Relaxed crystal structures

Sr5Nb4O15 (P-3m1), relaxed in r2SCAN+rVV10:
{"group": "P-3m1", "cell": {"a": 5.649, "c": 11.448}, "sites": [["Sr", "1a", 0, 0, 0], ["Sr", "2d", "1/3", "2/3", 0.2185], ["Sr", "2d", "1/3", "2/3", 0.5641], ["Nb", "2c", 0, 0, 0.322], ["Nb", "2d", "1/3", "2/3", 0.8937], ["O", "3e", 0.5, 0, 0], ["O", "6i", 0.1697, 0.8303, 0.3925], ["O", "6i", 0.1653, 0.8347, 0.8057]]}

Ra5Nb4O15 (P-3m1), relaxed in r2SCAN+rVV10:
{"group": "P-3m1", "cell": {"a": 5.883, "c": 11.946}, "sites": [["Ra", "1a", 0, 0, 0], ["Ra", "2d", "1/3", "2/3", 0.2055], ["Ra", "2d", "1/3", "2/3", 0.5741], ["Nb", "2c", 0, 0, 0.3155], ["Nb", "2d", "1/3", "2/3", 0.8951], ["O", "3e", 0.5, 0, 0], ["O", "6i", 0.1608, 0.8392, 0.3854], ["O", "6i", 0.1718, 0.8282, 0.8086]]}

Ca5Nb4O15 (P-3m1), relaxed in r2SCAN+rVV10:
{"group": "P-3m1", "cell": {"a": 5.56, "c": 11.252}, "sites": [["Ca", "1a", 0, 0, 0], ["Ca", "2d", "1/3", "2/3", 0.2345], ["Ca", "2d", "1/3", "2/3", 0.5508], ["Nb", "2c", 0, 0, 0.323], ["Nb", "2d", "1/3", "2/3", 0.8936], ["O", "3e", 0.5, 0, 0], ["O", "6i", 0.1733, 0.8267, 0.3956], ["O", "6i", 0.1626, 0.8374, 0.8043]]}

Ra5Nb4O15 (P-3m1), relaxed in r2SCAN:
{"group": "P-3m1", "cell": {"a": 5.905, "c": 12.018}, "sites": [["Ra", "1a", 0, 0, 0], ["Ra", "2d", "1/3", "2/3", 0.2048], ["Ra", "2d", "1/3", "2/3", 0.574], ["Nb", "2c", 0, 0, 0.3147], ["Nb", "2d", "1/3", "2/3", 0.8953], ["O", "3e", 0.5, 0, 0], ["O", "6i", 0.1601, 0.8399, 0.3843], ["O", "6i", 0.1723, 0.8277, 0.8093]]}
